Relaxed crystal structures

NaMo6Se8 (R-3), relaxed in PBEsol:
{"group": "R-3", "cell": {"a": 9.473, "c": 11.711}, "sites": [["Na", "3a", 0, 0, 0], ["Mo", "18f", 0.0164, 0.1699, 0.4033], ["Se", "6c", 0, 0, 0.2345], ["Se", "18f", 0.003, 0.3707, 0.2485]]}

SnMo6Se8 (R-3), relaxed in r2SCAN:
{"group": "R-3", "cell": {"a": 9.626, "c": 11.943}, "sites": [["Sn", "3a", 0, 0, 0], ["Mo", "18f", 0.0144, 0.1664, 0.4074], ["Se", "6c", 0, 0, 0.2406], ["Se", "18f", 0.0031, 0.3725, 0.2512]]}
